Relaxed structures from a DFT study of a proton bound to O at the 180° domain wall on (010) in polar orthorhombic (Pca21) ZrO2

They can include metastable forms and reference structures, such as a clean host or a free molecule. Learned potentials proposed many of the starting structures, and made any amorphous part.

The defect with the wall at one place (HO112Zr56, charge +1), relaxed in r2SCAN+rVV10:
169
Lattice="5.0826 5.2714 0 -5.0826 5.2714 0 0.0007 0.0002 35.3542" pbc="T T T"
O -1.28 1.383 0.224
O -3.821 6.541 0.222
O 1.262 6.541 0.222
O -1.28 6.654 0.223
Zr 0.02 2.82 1.172
Zr -2.521 5.101 1.17
Zr 2.561 5.101 1.17
Zr 0.02 8.091 1.172
O -3.164 3.31 2.129
O 1.918 3.31 2.13
O -0.625 4.607 2.13
O -0.625 9.878 2.13
O -0.614 1.966 2.907
O -3.156 5.948 2.906
O 1.926 5.948 2.906
O -0.614 7.237 2.907
Zr 0.044 0.172 3.873
Zr 0.044 5.444 3.873
Zr -2.498 7.739 3.871
Zr 2.585 7.739 3.871
O -1.224 3.878 4.835
O -3.766 4.03 4.835
O 1.317 4.03 4.835
O -1.224 9.149 4.835
O 1.319 1.394 5.252
O -1.223 6.513 5.252
O 3.86 6.513 5.252
O 1.319 6.665 5.252
Zr 0.047 2.805 6.21
Zr -2.494 5.099 6.209
Zr 2.589 5.099 6.209
Zr 0.047 8.076 6.21
O -3.148 3.306 7.18
O 1.935 3.306 7.18
O -0.607 4.595 7.181
O -0.608 9.866 7.181
O -0.608 1.962 7.958
O -3.151 5.936 7.958
O 1.932 5.936 7.958
O -0.608 7.233 7.958
Zr 0.038 0.17 8.911
Zr 0.038 5.441 8.911
Zr -2.504 7.724 8.909
Zr 2.579 7.724 8.909
O 1.283 3.89 9.864
O -1.258 4.001 9.865
O 3.825 4.001 9.866
O 1.283 9.162 9.864
O 1.31 1.369 10.309
O -1.232 6.521 10.308
O 3.851 6.521 10.308
O 1.31 6.641 10.309
Zr 0.009 2.801 11.232
Zr -2.532 5.087 11.231
Zr 2.55 5.087 11.231
Zr 0.009 8.072 11.232
O -1.88 3.301 12.22
O 0.661 4.584 12.22
O -1.88 8.572 12.221
O 0.663 9.855 12.22
O 0.64 1.952 12.992
O -1.902 5.928 12.992
O 3.182 5.929 12.991
O 0.639 7.224 12.991
Zr -0.018 0.157 13.932
Zr -0.021 5.427 13.932
Zr -2.562 7.723 13.933
Zr 2.52 7.724 13.929
O 1.258 3.856 14.931
O -1.282 4.018 14.934
O 3.8 4.021 14.934
O 1.258 9.128 14.932
O -1.3 1.391 15.333
O -3.842 6.485 15.339
O 1.243 6.484 15.333
O -1.299 6.664 15.335
Zr -0.017 2.779 16.276
Zr -2.553 5.089 16.282
Zr 2.533 5.095 16.273
Zr -0.01 8.053 16.275
O -1.853 3.321 17.31
O 0.7 4.545 17.296
O -1.85 8.599 17.311
O 0.689 9.822 17.309
O 0.66 1.927 18.032
O 3.204 5.949 18.025
O -1.879 5.951 18.016
O 0.669 7.202 18.014
Zr -0.044 0.14 18.973
Zr -0.018 5.414 18.951
Zr -2.593 7.742 18.968
Zr 2.508 7.728 18.997
O 1.237 3.835 20.006
O -1.283 4.031 19.975
O 3.78 4.043 20.014
O 1.243 9.108 20.045
O -1.322 1.403 20.412
O -3.88 6.447 20.432
O 1.208 6.465 20.367
O -1.324 6.666 20.355
Zr -2.48 5.108 21.316
Zr -0.072 7.997 21.321
Zr -0.042 2.813 21.37
Zr 2.48 5.104 21.378
H -4.837 5.391 21.77
O 0.556 9.933 22.336
O 3.171 3.326 22.357
O -1.924 3.359 22.357
O 0.616 4.596 22.359
O -1.895 5.99 23.05
O 0.61 1.926 23.093
O 3.183 5.981 23.091
O 0.647 7.272 23.058
Zr -0.068 5.459 24.088
Zr -2.613 7.767 24.074
Zr 2.483 7.765 24.08
Zr -0.1 0.225 24.236
O 1.182 9.179 25.016
O 1.186 3.886 25.051
O -1.349 4.07 25.053
O 3.716 4.072 25.079
O 1.204 6.532 25.435
O -1.339 6.705 25.426
O 1.207 1.276 25.489
O -1.339 1.431 25.474
Zr -0.061 2.842 26.472
Zr -2.597 5.128 26.457
Zr 2.45 5.125 26.472
Zr -0.071 8.089 26.453
O -1.925 3.348 27.417
O 3.158 3.342 27.424
O 0.613 4.61 27.422
O 0.618 9.877 27.4
O -1.899 5.991 28.14
O 3.175 5.985 28.149
O 0.64 7.23 28.138
O 0.629 1.965 28.157
Zr -0.051 0.182 29.155
Zr -0.053 5.462 29.173
Zr -2.593 7.762 29.163
Zr 2.493 7.761 29.16
O 1.209 3.889 30.107
O -1.332 4.058 30.107
O 3.752 4.057 30.109
O 1.209 9.157 30.102
O -1.319 1.415 30.512
O -3.86 6.523 30.513
O 1.223 6.53 30.514
O -1.319 6.687 30.513
Zr -0.051 2.819 31.505
Zr -2.594 5.116 31.505
Zr 2.491 5.117 31.505
Zr -0.05 8.095 31.507
O -1.932 3.32 32.45
O 3.151 3.321 32.45
O 0.611 4.614 32.45
O 0.612 9.884 32.451
O 0.632 1.974 33.223
O -1.908 5.958 33.223
O 3.175 5.958 33.224
O 0.632 7.245 33.224
Zr -0.015 0.187 34.208
Zr -0.014 5.458 34.206
Zr -2.556 7.742 34.205
Zr 2.527 7.742 34.205
O -1.253 3.903 35.132
O -3.795 4.022 35.133
O 1.288 4.022 35.133
O -1.253 9.174 35.132

The defect with the wall at one place (HO112Zr56, charge +1), relaxed in r2SCAN+rVV10:
169
Lattice="5.0826 5.2714 0 -5.0826 5.2714 0 0.0007 0.0002 35.3542" pbc="T T T"
O -1.248 1.386 0.218
O -3.79 6.538 0.219
O 1.293 6.537 0.219
O -1.247 6.657 0.217
Zr 0.053 2.82 1.14
Zr -2.488 5.106 1.141
Zr 2.595 5.106 1.141
Zr 0.053 8.092 1.141
O -3.14 3.323 2.129
O 1.941 3.324 2.129
O -0.599 4.606 2.129
O -0.599 9.878 2.13
O -0.577 1.979 2.901
O -3.119 5.955 2.901
O 1.964 5.955 2.9
O -0.579 7.249 2.9
Zr 0.083 0.184 3.842
Zr 0.083 5.455 3.839
Zr -2.461 7.75 3.841
Zr 2.624 7.751 3.842
O -1.197 3.889 4.844
O -3.737 4.051 4.84
O 1.346 4.05 4.841
O -1.196 9.157 4.843
O -1.18 1.243 5.244
O 1.363 1.422 5.248
O -1.179 6.516 5.242
O 1.361 6.694 5.242
Zr 0.074 2.818 6.191
Zr -2.462 5.127 6.186
Zr 2.614 5.125 6.184
Zr 0.071 8.083 6.182
O -3.179 3.362 7.205
O 1.915 3.356 7.219
O -0.626 4.586 7.219
O -0.629 9.851 7.22
O -0.6 1.956 7.925
O -3.139 5.979 7.941
O 1.934 5.976 7.923
O -0.601 7.229 7.934
Zr 0.113 0.164 8.877
Zr 0.096 5.45 8.906
Zr -2.435 7.767 8.882
Zr 2.621 7.765 8.86
O -1.196 3.876 9.884
O -3.716 4.071 9.915
O -1.176 9.135 9.924
O 1.361 4.071 9.954
O -1.155 1.24 10.264
O 1.401 1.46 10.341
O -1.157 6.504 10.321
O 1.395 6.713 10.276
Zr 0.001 2.799 11.225
Zr 2.675 5.181 11.23
Zr -2.437 5.094 11.279
Zr 0.124 8.074 11.287
H 2.358 2.515 11.68
O 2.048 3.245 12.245
O -3.094 3.31 12.268
O -0.555 4.548 12.266
O -0.567 9.852 12.267
O -0.583 1.917 12.959
O 1.957 5.907 12.968
O -3.089 5.981 13.003
O -0.579 7.197 13
Zr 0.135 0.14 13.984
Zr 0.122 5.413 13.99
Zr 2.672 7.72 13.998
Zr -2.379 7.682 14.146
O 1.422 3.999 14.925
O -1.13 3.837 14.963
O -3.664 4.021 14.96
O -1.112 9.107 14.988
O -1.139 1.202 15.335
O 1.4 6.646 15.344
O -1.139 6.476 15.383
O -3.686 6.631 15.399
Zr 0.118 2.779 16.367
Zr -2.417 5.065 16.381
Zr 2.675 5.089 16.362
Zr 0.154 8.054 16.381
O -3.092 3.297 17.331
O 1.986 3.301 17.309
O -0.553 4.559 17.326
O -0.554 9.837 17.334
O -0.58 1.916 18.05
O 1.964 5.949 18.047
O -3.107 5.942 18.067
O -0.571 7.194 18.058
Zr 0.115 0.145 19.073
Zr 0.112 5.418 19.069
Zr -2.428 7.725 19.065
Zr 2.657 7.716 19.082
O -1.146 3.849 20.016
O -3.688 4.019 20.016
O 1.396 4.022 20.011
O -1.147 9.121 20.018
O -1.159 1.22 20.422
O -1.16 6.493 20.421
O 1.382 6.649 20.423
O -3.701 6.656 20.422
Zr 0.116 2.791 21.415
Zr -2.427 5.088 21.415
Zr 2.655 5.083 21.416
Zr 0.113 8.061 21.414
O -3.089 3.293 22.36
O 1.992 3.294 22.361
O -0.546 4.587 22.359
O -0.547 9.857 22.36
O -0.57 1.949 23.132
O -3.11 5.934 23.132
O 1.973 5.933 23.133
O -0.571 7.221 23.133
Zr 0.078 0.166 24.114
Zr 0.078 5.437 24.114
Zr -2.463 7.72 24.117
Zr 2.619 7.721 24.115
O 1.317 3.885 25.043
O -1.225 4.004 25.041
O 3.857 4.004 25.041
O 1.317 9.157 25.042
O -1.198 1.253 25.487
O -1.199 6.524 25.487
O -3.741 6.638 25.486
O 1.342 6.638 25.486
Zr 0.043 2.806 26.433
Zr -2.498 5.087 26.435
Zr 2.584 5.088 26.435
Zr 0.043 8.078 26.434
O -1.854 3.3 27.393
O -4.396 4.597 27.393
O 0.686 4.597 27.393
O -1.854 8.572 27.393
O 0.678 1.959 28.17
O -1.865 5.941 28.17
O 3.218 5.941 28.17
O 0.678 7.23 28.17
Zr 0.019 0.168 29.135
Zr 0.019 5.44 29.134
Zr -2.523 7.735 29.136
Zr 2.56 7.735 29.136
O 1.287 3.877 30.099
O -1.255 4.029 30.098
O 3.828 4.029 30.098
O 1.287 9.148 30.099
O -1.256 1.394 30.516
O -3.798 6.513 30.516
O 1.285 6.513 30.516
O -1.256 6.666 30.516
Zr 0.015 2.808 31.472
Zr -2.526 5.102 31.473
Zr 2.557 5.102 31.474
Zr 0.015 8.08 31.472
O -1.871 3.312 32.444
O -4.414 4.601 32.444
O 0.669 4.601 32.444
O -1.871 8.584 32.444
O 0.672 1.971 33.221
O -1.87 5.945 33.221
O 3.213 5.945 33.221
O 0.672 7.243 33.221
Zr 0.025 0.183 34.173
Zr 0.025 5.454 34.173
Zr -2.516 7.737 34.175
Zr 2.566 7.737 34.175
O -1.221 3.906 35.129
O -3.761 4.017 35.128
O 1.321 4.017 35.128
O -1.221 9.177 35.129

The defect with the wall at one place (HO112Zr56, charge +1), relaxed in r2SCAN+rVV10:
169
Lattice="5.0826 5.2714 0 -5.0826 5.2714 0 0.0007 0.0002 35.3542" pbc="T T T"
O -1.279 1.377 0.224
O -3.819 6.531 0.222
O 1.263 6.531 0.222
O -1.279 6.649 0.224
Zr 0.023 2.811 1.159
Zr -2.518 5.094 1.157
Zr 2.564 5.094 1.157
Zr 0.023 8.083 1.159
O -3.163 3.305 2.13
O 1.92 3.305 2.13
O -0.623 4.597 2.13
O -0.623 9.869 2.13
O -0.606 1.961 2.907
O -3.148 5.939 2.906
O 1.934 5.939 2.906
O -0.606 7.232 2.907
Zr 0.051 0.166 3.859
Zr 0.051 5.437 3.859
Zr -2.491 7.731 3.858
Zr 2.592 7.731 3.858
O -1.221 3.871 4.835
O -3.763 4.022 4.835
O 1.32 4.022 4.835
O -1.221 9.142 4.835
O 1.329 1.387 5.253
O -1.213 6.504 5.252
O 3.87 6.504 5.253
O 1.329 6.659 5.253
Zr 0.053 2.796 6.197
Zr -2.488 5.093 6.195
Zr 2.594 5.092 6.196
Zr 0.052 8.067 6.197
O -3.144 3.301 7.181
O 1.939 3.3 7.181
O -0.605 4.584 7.183
O -0.603 9.856 7.182
O -0.599 1.956 7.958
O -3.141 5.927 7.959
O 1.941 5.927 7.957
O -0.599 7.228 7.958
Zr 0.048 0.163 8.898
Zr 0.046 5.434 8.899
Zr -2.496 7.716 8.898
Zr 2.588 7.718 8.895
O 1.293 3.883 9.864
O -1.247 3.99 9.869
O 3.834 3.993 9.868
O 1.292 9.156 9.866
O -1.221 6.512 10.309
O 3.862 6.512 10.307
O -3.763 6.635 10.313
O 1.322 6.635 10.308
Zr 0.011 2.79 11.219
Zr -2.525 5.078 11.225
Zr 2.561 5.084 11.216
Zr 0.018 8.063 11.218
O -1.87 3.298 12.23
O 0.682 4.569 12.214
O -1.868 8.576 12.231
O 0.671 9.844 12.228
O 0.637 1.946 13
O -1.904 5.931 12.985
O 3.181 5.931 12.992
O 0.644 7.222 12.984
Zr -0.039 0.145 13.917
Zr -0.012 5.419 13.897
Zr -2.587 7.736 13.915
Zr 2.513 7.723 13.943
O 1.245 3.844 14.942
O -1.276 4.022 14.912
O 3.787 4.034 14.95
O 1.251 9.115 14.982
O 1.219 6.47 15.315
O -1.313 6.66 15.303
O -1.311 1.395 15.36
O -3.869 6.452 15.378
Zr -0.034 2.815 16.309
Zr -2.472 5.105 16.256
Zr 2.489 5.101 16.318
Zr -0.063 7.999 16.26
H -4.829 5.398 16.714
O 3.172 3.323 17.295
O -1.922 3.355 17.294
O 0.617 4.598 17.297
O 0.559 9.934 17.275
O 0.609 1.927 18.035
O -1.897 5.986 17.993
O 3.181 5.978 18.035
O 0.645 7.274 18.002
Zr -0.066 5.458 19.029
Zr -2.611 7.766 19.015
Zr 2.484 7.765 19.021
Zr -0.098 0.224 19.177
O 1.188 3.885 19.991
O -1.347 4.069 19.994
O 3.718 4.07 20.019
O 1.184 9.179 19.958
O 1.209 1.276 20.429
O -1.337 1.431 20.414
O 1.206 6.531 20.375
O -1.337 6.704 20.366
Zr -0.059 2.841 21.412
Zr -2.595 5.128 21.398
Zr 2.452 5.125 21.413
Zr -0.069 8.088 21.394
O 0.623 9.875 22.343
O -1.92 3.35 22.36
O 3.163 3.344 22.367
O 0.618 4.607 22.365
O 0.631 1.963 23.095
O -1.897 5.993 23.079
O 3.177 5.986 23.087
O 0.642 7.228 23.076
Zr -0.053 0.18 24.095
Zr -0.056 5.46 24.113
Zr -2.596 7.763 24.103
Zr 2.49 7.762 24.1
O 1.205 3.883 25.055
O -1.336 4.064 25.055
O 3.748 4.063 25.057
O 1.204 9.151 25.05
O -1.321 1.422 25.448
O -3.863 6.515 25.45
O -1.322 6.695 25.449
O 1.22 6.522 25.451
Zr -0.051 2.815 26.451
Zr -2.595 5.121 26.451
Zr 2.491 5.122 26.45
Zr -0.05 8.09 26.452
O -1.903 3.338 27.417
O 3.18 3.34 27.419
O 0.639 4.596 27.418
O 0.64 9.866 27.419
O 0.653 1.953 28.144
O -1.888 5.979 28.144
O 3.195 5.979 28.145
O 0.652 7.225 28.145
Zr -0.037 5.448 29.149
Zr -2.578 7.753 29.148
Zr 2.505 7.753 29.149
Zr -0.037 0.177 29.151
O 1.226 3.878 30.107
O -1.315 4.048 30.107
O 3.768 4.048 30.107
O 1.226 9.149 30.107
O -1.31 1.408 30.513
O -3.851 6.517 30.512
O 1.232 6.517 30.512
O -1.31 6.68 30.512
Zr -0.039 2.813 31.493
Zr -2.58 5.109 31.491
Zr 2.502 5.109 31.491
Zr -0.039 8.084 31.493
O -1.919 3.315 32.45
O 3.163 3.315 32.451
O 0.623 4.604 32.451
O 0.623 9.876 32.451
O 0.637 1.968 33.223
O -1.903 5.949 33.223
O 3.179 5.949 33.223
O 0.637 7.239 33.224
Zr -0.01 0.179 34.193
Zr -0.01 5.451 34.193
Zr -2.552 7.734 34.192
Zr 2.531 7.734 34.192
O -1.251 3.897 35.132
O -3.793 4.012 35.133
O 1.289 4.012 35.133
O -1.251 9.169 35.132

The defect with the wall at one place (HO112Zr56, charge +1), relaxed in r2SCAN+rVV10:
169
Lattice="5.0826 5.2714 0 -5.0826 5.2714 0 0.0007 0.0002 35.3542" pbc="T T T"
O -1.29 1.378 0.224
O -3.832 6.531 0.225
O 1.251 6.531 0.225
O -1.29 6.65 0.223
Zr 0.01 2.814 1.154
Zr -2.531 5.099 1.155
Zr 2.551 5.099 1.155
Zr 0.01 8.085 1.153
O -3.182 3.315 2.136
O 1.9 3.315 2.136
O -0.64 4.601 2.135
O -0.64 9.872 2.135
O -0.623 1.97 2.908
O -3.163 5.948 2.908
O 1.92 5.948 2.908
O -0.624 7.241 2.907
Zr 0.036 0.177 3.854
Zr 0.037 5.449 3.854
Zr -2.504 7.743 3.854
Zr 2.578 7.743 3.856
O -1.24 3.882 4.847
O -3.78 4.042 4.846
O 1.302 4.042 4.847
O -1.239 9.153 4.846
O 1.315 1.412 5.252
O -1.227 6.511 5.252
O 3.857 6.513 5.254
O 1.314 6.685 5.252
Zr 0.034 2.809 6.197
Zr -2.512 5.118 6.197
Zr 2.573 5.116 6.201
Zr 0.029 8.082 6.198
O -3.205 3.347 7.215
O 1.885 3.342 7.213
O -0.665 4.583 7.213
O -0.656 9.861 7.213
O -0.638 1.965 7.947
O -3.184 5.972 7.946
O 1.896 5.974 7.938
O -0.647 7.234 7.942
Zr 0.048 0.175 8.901
Zr 0.034 5.451 8.891
Zr -2.503 7.75 8.905
Zr 2.59 7.759 8.891
O -1.244 3.891 9.916
O 1.3 4.05 9.89
O -3.769 4.056 9.917
O -1.231 9.154 9.903
O 1.331 1.409 10.329
O -1.212 6.513 10.309
O 3.87 6.514 10.303
O 1.33 6.692 10.294
Zr 0.037 2.816 11.246
Zr 2.571 5.129 11.225
Zr 0.055 8.074 11.227
Zr -2.49 5.119 11.279
O 1.925 3.328 12.22
O -3.173 3.349 12.268
O -0.631 4.597 12.268
O -0.654 9.856 12.259
O -0.597 1.957 13
O 1.943 5.955 12.997
O -0.593 7.25 12.996
O -3.162 5.974 13.107
Zr 0.031 0.13 13.909
Zr -2.427 7.793 13.889
Zr 0.07 5.429 13.982
Zr 2.61 7.738 13.955
O -3.789 3.931 14.935
O 1.286 3.913 14.908
O -1.251 3.972 14.938
O 3.841 3.991 14.933
O -1.115 1.231 15.36
O -1.164 6.478 15.358
O 1.38 6.671 15.369
O -3.529 6.837 15.665
Zr -2.49 4.995 16.348
Zr 2.568 5.104 16.3
H -2.892 7.365 16.267
Zr 0.026 8.052 16.315
Zr -0.041 2.861 16.377
O 3.076 3.194 17.197
O -1.915 3.255 17.301
O 0.611 4.628 17.268
O 0.632 9.852 17.278
O 0.574 1.973 18.104
O -1.937 5.922 18.064
O 3.159 5.899 18.052
O 0.616 7.223 18.062
Zr -0.022 0.15 19.036
Zr -0.038 5.427 19.053
Zr -2.583 7.718 19.07
Zr 2.502 7.7 19.081
O 1.228 3.861 19.997
O -1.314 4.009 19.991
O 3.77 4.005 19.968
O 1.233 9.12 20
O -1.3 1.365 20.409
O -3.833 6.491 20.404
O 1.243 6.488 20.403
O -1.297 6.647 20.404
Zr -0.031 2.785 21.396
Zr -2.57 5.083 21.399
Zr 2.516 5.08 21.397
Zr -0.031 8.058 21.398
O -1.888 3.304 22.359
O 0.653 4.565 22.36
O -1.888 8.577 22.353
O 0.649 9.839 22.359
O 0.661 1.925 23.088
O -1.881 5.95 23.09
O 3.199 5.947 23.091
O 0.662 7.196 23.088
Zr -0.03 0.15 24.097
Zr -0.029 5.42 24.096
Zr -2.572 7.727 24.098
Zr 2.512 7.727 24.098
O 1.23 3.849 25.056
O -1.312 4.03 25.055
O 3.77 4.029 25.054
O 1.23 9.122 25.055
O -1.301 1.392 25.452
O -3.842 6.489 25.451
O 1.239 6.488 25.451
O -1.302 6.664 25.451
Zr -0.032 2.79 26.444
Zr -2.573 5.094 26.445
Zr 2.51 5.093 26.445
Zr -0.032 8.061 26.444
O -1.885 3.315 27.419
O 3.198 3.315 27.419
O 0.656 4.571 27.419
O 0.655 9.843 27.418
O 0.663 1.932 28.146
O -1.879 5.957 28.146
O 3.203 5.957 28.146
O 0.663 7.204 28.146
Zr -0.029 0.158 29.142
Zr -0.029 5.429 29.143
Zr -2.571 7.734 29.144
Zr 2.512 7.734 29.144
O 1.234 3.862 30.108
O -1.308 4.032 30.108
O 3.775 4.032 30.108
O 1.234 9.134 30.108
O -1.306 1.393 30.513
O -3.848 6.502 30.513
O 1.235 6.502 30.514
O -1.306 6.665 30.513
Zr -0.036 2.801 31.486
Zr -2.577 5.098 31.487
Zr 2.506 5.097 31.487
Zr -0.036 8.072 31.486
O -1.918 3.306 32.453
O 3.165 3.306 32.453
O 0.623 4.595 32.452
O 0.623 9.866 32.452
O 0.632 1.962 33.225
O -1.911 5.942 33.225
O 3.172 5.942 33.225
O 0.632 7.233 33.225
Zr -0.018 0.176 34.186
Zr -0.019 5.447 34.186
Zr -2.56 7.731 34.188
Zr 2.523 7.731 34.188
O -1.263 3.899 35.136
O -3.804 4.011 35.135
O 1.279 4.011 35.135
O -1.263 9.17 35.136

The defect with the wall at one place (HO112Zr56, charge +1), relaxed in r2SCAN+rVV10:
169
Lattice="5.0826 5.2714 0 -5.0826 5.2714 0 0.0007 0.0002 35.3542" pbc="T T T"
O -1.226 1.375 0.217
O -3.767 6.528 0.218
O 1.316 6.528 0.217
O -1.226 6.646 0.217
Zr 0.075 2.81 1.148
Zr -2.466 5.093 1.148
Zr 2.616 5.093 1.148
Zr 0.075 8.081 1.148
O -3.113 3.306 2.122
O 1.969 3.306 2.121
O -0.572 4.597 2.122
O -0.572 9.868 2.121
O -0.555 1.963 2.896
O -3.096 5.94 2.896
O 1.986 5.94 2.896
O -0.555 7.234 2.896
Zr 0.102 0.168 3.844
Zr 0.103 5.44 3.846
Zr -2.438 7.735 3.844
Zr 2.644 7.735 3.846
O -1.172 3.872 4.828
O -3.713 4.032 4.828
O 1.369 4.031 4.829
O -1.172 9.144 4.827
O -1.162 1.232 5.236
O -1.162 6.502 5.236
O -3.704 6.673 5.234
O 1.379 6.673 5.236
Zr 0.099 2.798 6.181
Zr -2.446 5.107 6.182
Zr 2.641 5.104 6.185
Zr 0.096 8.072 6.184
O -3.138 3.333 7.197
O 1.946 3.331 7.194
O -0.599 4.568 7.194
O -0.59 9.846 7.194
O -0.575 1.943 7.922
O -3.115 5.957 7.918
O 1.966 5.959 7.917
O -0.577 7.217 7.918
Zr 0.118 0.164 8.884
Zr 0.108 5.433 8.871
Zr -2.429 7.743 8.882
Zr 2.666 7.746 8.87
O -1.158 3.857 9.893
O -3.699 4.047 9.907
O 1.371 4.047 9.883
O -1.161 9.142 9.886
O -1.139 1.215 10.299
O -1.133 6.495 10.281
O -3.683 6.692 10.27
O 1.406 6.691 10.262
Zr 0.104 2.794 11.228
Zr 2.62 5.125 11.226
Zr 0.133 8.065 11.193
Zr -2.415 5.117 11.26
O 1.903 3.354 12.246
O -3.184 3.368 12.316
O -0.599 4.543 12.295
O -0.699 9.759 12.302
O -3.095 5.974 12.938
O -0.52 7.185 12.939
O -0.546 1.921 12.996
O 1.976 5.991 12.959
Zr -2.246 7.85 13.823
Zr -4.956 5.327 13.908
Zr 0.136 5.426 13.981
Zr 2.684 7.747 13.968
H 0.564 2.173 14.287
O 1.202 1.768 14.965
O -1.082 3.8 15.011
O -3.63 4.182 15.035
O 1.464 4.208 14.984
O -1.071 9.105 14.982
O 3.954 6.432 15.342
O -1.237 6.485 15.331
O 1.377 6.783 15.332
Zr -2.33 5.061 16.416
Zr 2.676 5.162 16.36
Zr 0.127 8.085 16.398
Zr 0.13 2.837 16.486
O 1.967 3.324 17.314
O -3.106 3.319 17.364
O -0.566 4.579 17.374
O -0.596 9.839 17.361
O -3.248 6.035 17.933
O -0.655 1.94 18.095
O 1.904 5.97 18.077
O -0.633 7.19 18.064
Zr 0.046 0.162 19.083
Zr 0.077 5.463 19.135
Zr -2.477 7.74 19.07
Zr 2.589 7.724 19.109
O 1.298 3.887 20.002
O -1.248 4.022 20.007
O 3.831 4.006 20.01
O 1.291 9.169 20.003
O -1.221 6.542 20.444
O -3.747 6.633 20.401
O 3.867 6.525 20.455
O 1.323 6.642 20.465
Zr 0.029 2.803 21.408
Zr -2.515 5.094 21.418
Zr 2.574 5.084 21.427
Zr 0.023 8.09 21.425
O -1.866 3.299 22.351
O -4.408 4.604 22.355
O 0.673 4.597 22.351
O -1.863 8.574 22.364
O 0.685 1.949 23.112
O -1.862 5.947 23.126
O 3.217 5.946 23.132
O 0.674 7.229 23.131
Zr 0.015 0.167 24.12
Zr 0.017 5.436 24.114
Zr -2.524 7.733 24.121
Zr 2.557 7.738 24.116
O 1.278 3.867 25.058
O -1.263 4.034 25.059
O 3.82 4.033 25.062
O 1.278 9.141 25.06
O -1.249 1.399 25.468
O -3.792 6.506 25.467
O 1.292 6.505 25.469
O -1.25 6.666 25.47
Zr 0.019 2.802 26.456
Zr -2.522 5.101 26.456
Zr 2.56 5.102 26.456
Zr 0.02 8.072 26.456
O -1.841 3.32 27.421
O -4.382 4.582 27.421
O 0.7 4.583 27.421
O -1.841 8.591 27.421
O 0.71 1.941 28.154
O -1.832 5.96 28.155
O 3.251 5.961 28.154
O 0.709 7.213 28.155
Zr 0.025 0.164 29.152
Zr 0.025 5.436 29.152
Zr -2.516 7.738 29.152
Zr 2.567 7.738 29.152
O 1.288 3.869 30.107
O -1.253 4.034 30.107
O 3.83 4.034 30.107
O 1.289 9.14 30.107
O -1.248 1.395 30.516
O -3.79 6.508 30.517
O 1.293 6.508 30.517
O -1.248 6.666 30.517
Zr 0.021 2.804 31.489
Zr -2.521 5.099 31.489
Zr 2.562 5.099 31.489
Zr 0.021 8.075 31.489
O -1.864 3.305 32.447
O -4.405 4.598 32.447
O 0.678 4.598 32.447
O -1.864 8.577 32.447
O 0.689 1.963 33.222
O -1.852 5.94 33.223
O 3.231 5.94 33.222
O 0.689 7.234 33.222
Zr 0.043 0.175 34.187
Zr 0.043 5.446 34.186
Zr -2.498 7.728 34.187
Zr 2.585 7.729 34.187
O -1.198 3.894 35.126
O -3.74 4.009 35.126
O 1.343 4.009 35.125
O -1.198 9.165 35.126
